Relaxed structures: Al0.875Ga0.125As/In0.25Ga0.75P on Al0.625Ga0.375As(001)

Each layer is strained to the substrate's lattice, and an alloy is one quasirandom cell.

Bulk Al0.875Ga0.125As, strained in its (001) plane (Al0.875Ga0.125As), relaxed in r2SCAN+rVV10:
{"group": "C2", "cell": {"a": 11.32, "b": 11.32, "c": 11.338, "beta": 90.0}, "sites": [["Al", "4c", 0.1249, 0.8749, 0.1251], ["Al", "4c", 0.1249, 0.375, 0.6247], ["Al", "4c", 0.125, 0.6251, 0.8749], ["Al", "4c", 0.125, 0.1251, 0.3751], ["Al", "4c", 0.1251, 0.1248, 0.8749], ["Al", "4c", 0.1251, 0.375, 0.1251], ["Al", "4c", 0.1252, 0.8749, 0.6253], ["As", "2a", 0, 0.2501, 0], ["As", "2a", 0, 0.75, 0], ["As", "2b", 0, 0.2499, 0.5], ["As", "2b", 0, 0.7503, 0.5], ["As", "4c", 0.0001, 0.9999, 0.2501], ["As", "4c", 0.0002, 0.4998, 0.7501], ["As", "4c", 0.2498, 0.9999, 0.4999], ["As", "4c", 0.2499, 0.2502, 0.75], ["As", "4c", 0.25, 0.4999, 0.9998], ["As", "4c", 0.25, 0.25, 0.2499], ["Ga", "4c", 0.1249, 0.6249, 0.3751]]}

Bulk In0.25Ga0.75P, strained in its (001) plane (12 Ga, 4 In and 16 P atoms), relaxed in r2SCAN+rVV10:
32
Lattice="8.0045 0 0 0 8.0045 0 0 0 10.8789" pbc="T T T"
Ga 7.951 4.02 0.646
Ga 4.05 4.016 0.653
Ga 4.061 7.989 0.659
In 7.953 7.984 0.655
P 2.103 0 1.947
P 1.996 4.003 1.864
P 6.001 4.019 2.066
P 5.911 7.995 2.148
In 2.015 2.022 3.422
Ga 5.984 2.017 3.438
In 2.017 5.983 3.422
Ga 5.986 5.992 3.432
P 7.91 2.001 4.841
P 4.108 5.991 4.845
P 7.897 6.004 4.818
P 4.093 2.013 4.868
Ga 4.049 4.017 6.146
Ga 7.95 4.017 6.141
Ga 7.953 7.989 6.146
Ga 4.051 7.989 6.152
P 2.01 4.092 7.372
P 2 7.912 7.399
P 6.003 0.001 7.53
P 5.988 4.002 7.505
In 2.022 2.015 8.816
Ga 5.988 2.018 8.825
Ga 2.019 5.984 8.799
Ga 5.992 5.987 8.818
P 7.996 5.909 10.091
P 7.898 2.096 10.175
P 4.021 6.002 10.171
P 4.114 1.999 10.254

A superlattice of the two layers (21 Al, 24 As, 20 Ga, 7 In and 24 P atoms), relaxed in r2SCAN:
96
Lattice="8.0045 0 0 0 8.0045 0 0 0 33.3317" pbc="T T T"
Al 7.962 0.005 0.735
Al 7.965 4 0.74
Al 4.042 0.005 0.754
Ga 4.048 4 0.8
As 1.996 0.005 2.113
As 1.987 3.999 2.134
As 6.007 0.003 2.2
As 6.025 4.001 2.223
Al 1.998 6.009 3.543
Al 1.998 1.997 3.55
Al 6.006 1.996 3.608
Al 6.006 6.01 3.604
As 0.014 2 4.993
As 3.987 2.001 4.987
As 0.016 6.005 4.988
As 3.986 6.005 4.983
Al 0.008 4.005 6.4
Al 3.993 4.005 6.398
Al 0.009 8.003 6.4
Al 3.993 8.003 6.399
As 2 0 7.815
As 6.004 0.004 7.8
As 2 4.002 7.818
As 6.003 3.999 7.804
Al 1.997 1.999 9.224
Al 6.007 1.999 9.224
Al 1.996 6.005 9.22
Ga 6.005 6.006 9.218
As 0.002 1.998 10.642
As 4 1.986 10.623
As 0.004 6.006 10.641
As 3.997 6.017 10.623
Al 0.006 4.003 12.048
Ga 3.998 4.003 12.008
Al 0.005 -0.001 12.061
Al 3.998 0 12.057
As 5.983 4.003 13.421
As 2.024 4.005 13.45
As 2.005 8.001 13.49
As 6.001 8.003 13.462
Al 5.982 2.02 14.843
Al 5.983 5.984 14.847
Al 2.029 2.019 14.884
Al 2.029 5.984 14.893
As 7.986 2.1 16.209
As 7.984 5.904 16.219
As 4.029 1.999 16.311
As 4.032 6.004 16.319
Ga 4.048 0.004 17.746
In 7.963 0.004 17.718
Ga 4.038 3.998 17.736
Ga 7.963 3.998 17.729
P 2.097 0.002 19.037
P 1.995 3.999 18.959
P 6.001 3.992 19.134
P 5.916 0.009 19.21
In 2.013 2.02 20.512
Ga 5.985 2.013 20.527
In 2.014 5.983 20.505
Ga 5.987 5.99 20.483
P 4.093 2.01 21.949
P 7.909 2 21.925
P 4.115 5.991 21.909
P 7.89 6.003 21.886
Ga 4.052 4.019 23.217
Ga 7.948 4.019 23.213
Ga 4.054 7.984 23.223
Ga 7.95 7.985 23.217
P 2.01 4.094 24.441
P 2 7.91 24.466
P 6.004 -0.001 24.601
P 5.989 4.002 24.576
In 2.02 2.014 25.885
Ga 5.99 2.017 25.894
Ga 2.017 5.986 25.865
Ga 5.993 5.987 25.886
P 7.897 2.094 27.247
P 7.996 5.913 27.157
P 4.02 6.004 27.232
P 4.114 1.998 27.321
Ga 4.05 4.021 28.59
Ga 7.95 4.025 28.587
Ga 4.059 7.985 28.601
In 7.951 7.981 28.611
P 1.997 4.007 29.799
P 2.106 8.003 29.895
P 5.997 4.028 30.004
P 5.902 7.987 30.098
In 2.02 2.03 31.357
Ga 5.976 2.026 31.362
In 2.021 5.977 31.365
Ga 5.976 5.985 31.397
P 4.098 2.026 32.806
P 7.902 2.005 32.759
P 4.093 5.982 32.823
P 7.908 6.002 32.776
